Relaxed point defects in HgZn3O4 (Pmn21)

Each is one defect in a periodic cell, named by the atoms that it adds and removes. Nearby atoms may have rearranged, and its site needn't be the most stable one. Unless it was free, the lattice is the bulk crystal's, which may come from another functional.

One interstitial C atom (CHg8O32Zn24), relaxed in r2SCAN with the lattice free:
65
Lattice="-6.7393 5.8212 5.4742 6.6878 5.6935 -5.4013 -26.9128 0.1871 10.8034" pbc="T T T"
O 0.055 4.587 -0.705
O -1.762 7.775 -0.719
O -3.293 4.843 -0.351
Zn -1.701 9.6 0.024
Zn -1.602 3.83 0.113
Zn -3.196 6.743 0.131
O -3.406 1.307 1.941
O -5.212 3.819 1.959
O -8.342 3.881 1.968
O -10.11 6.953 1.973
O -5.188 9.602 2.047
O -3.265 6.97 2.059
O -6.654 0.965 2.311
O -6.719 6.749 2.295
Hg -10.654 4.669 2.523
Zn -6.787 4.786 2.635
Zn -4.989 7.744 2.625
Zn -8.234 2.082 2.713
Zn -8.46 7.732 2.652
Zn -5.052 2.011 2.752
Zn -6.734 10.542 2.792
O -8.6 7.94 4.643
O -6.634 4.546 4.66
O -13.394 4.646 4.745
O -15.245 7.893 4.718
O -11.612 7.889 4.691
O -11.435 2.104 4.938
Hg -6.83 6.671 4.968
O -16.776 4.966 5.065
O -9.989 4.978 5.145
Hg -13.407 1.124 5.348
Zn -10.075 6.891 5.42
Zn -15.111 3.952 5.45
Zn -11.655 4.01 5.482
Hg -13.431 6.827 5.505
Zn -16.792 6.914 5.474
Zn -15.17 9.713 5.493
Zn -11.742 9.689 5.474
O -19.783 8.411 6.565
O -21.662 3.876 7.342
O -18.603 3.917 7.399
O -14.927 3.88 7.395
O -16.58 7.037 7.446
C -19.619 7.607 7.52
O -20.123 1.103 7.718
O -20.557 6.712 7.706
Hg -23.464 5.025 8.039
Zn -18.416 2.065 8.129
Zn -21.806 2.091 8.162
Zn -20.163 4.733 8.213
Hg -16.744 4.903 8.245
Zn -22.159 8.052 8.213
Zn -20.177 10.724 8.289
Zn -17.945 7.934 8.497
O -24.934 2.095 9.911
O -22.03 7.947 10.149
O -25.026 7.961 10.109
O -20.133 4.762 10.158
O -23.545 4.989 10.379
Zn -25.177 3.895 10.594
Hg -26.86 6.89 10.907
Zn -23.554 6.91 10.9
Zn -25.187 9.758 10.908
O -28.428 4.139 12.914
Hg -30.395 5.074 13.677
